Relaxed point defects in GaCdSbS (Pca21)

Each is one defect in a periodic cell, named by the atoms that it adds and removes. Nearby atoms may have rearranged, and its site needn't be the most stable one. Unless it was free, the lattice is the bulk crystal's, which may come from another functional.

One Cd vacancy (Cd15Ga16S16Sb16, net moment 0.9 μB), relaxed in r2SCAN+rVV10:
63
Lattice="-7.3122 -8.3354 6.9692 0 -16.6708 13.9384 14.6245 16.6708 0" pbc="T T T"
S 4.184 3.15 2.74
S 11.504 11.477 2.761
Ga -0.469 -1.106 3.301
Ga 3.18 1.126 3.293
Ga 6.836 7.22 3.32
Ga 10.491 9.452 3.334
Sb -0.71 -1.053 5.935
Sb 3.004 1.012 5.936
Sb 6.604 7.316 5.954
Sb 10.239 9.405 5.963
S 6.779 3.104 6.245
S 10.432 5.199 6.25
S -0.59 -5.198 6.254
S 3.099 -3.181 6.252
Ga 0.447 -7.212 6.807
Ga 4.132 -1.191 6.847
Ga 7.811 1.075 6.813
Ga 11.431 7.234 6.809
Cd -3.072 -5.091 7.097
Cd 8.004 5.233 7.136
Cd 0.679 -3.114 7.151
Cd 4.354 3.106 7.154
Sb -2.933 -9.388 9.448
Sb 0.721 -7.288 9.442
Sb 8.015 1.03 9.444
Sb 4.376 -1.049 9.463
S -6.767 -11.475 9.722
S 4.217 -5.211 9.712
S 0.541 -3.146 9.737
S 11.52 3.128 9.726
Ga -0.421 -9.504 10.245
Ga 3.211 -7.225 10.282
Ga 6.875 -1.179 10.286
Ga 10.502 1.1 10.282
Cd -4.354 -11.448 10.639
Cd -0.729 -5.243 10.63
Cd 2.967 -3.125 10.63
Cd 6.609 3.093 10.64
Cd 13.92 3.078 10.715
Sb -0.705 -9.439 12.889
Sb 2.976 -7.285 12.915
Sb 6.595 -1.048 12.916
Sb 10.247 1.06 12.918
S -0.489 -13.411 13.222
S 2.948 -11.39 13.242
S 6.806 -5.219 13.198
S 10.432 -3.148 13.166
Ga 0.42 -15.451 13.737
Ga 4.105 -9.5 13.741
Ga 11.425 -1.123 13.75
Ga 7.812 -7.245 13.771
Cd -2.851 -13.599 14.087
Cd 4.389 -5.237 14.119
Cd 8.028 -3.105 14.094
Sb -2.953 -17.746 16.384
Sb 0.698 -15.604 16.379
Sb 4.367 -9.403 16.383
Sb 8.018 -7.28 16.401
S 0.507 -11.454 16.575
S -6.744 -19.851 16.662
Cd 2.841 -11.429 17.527
Cd -0.648 -13.476 17.571
Cd -4.348 -19.766 17.693
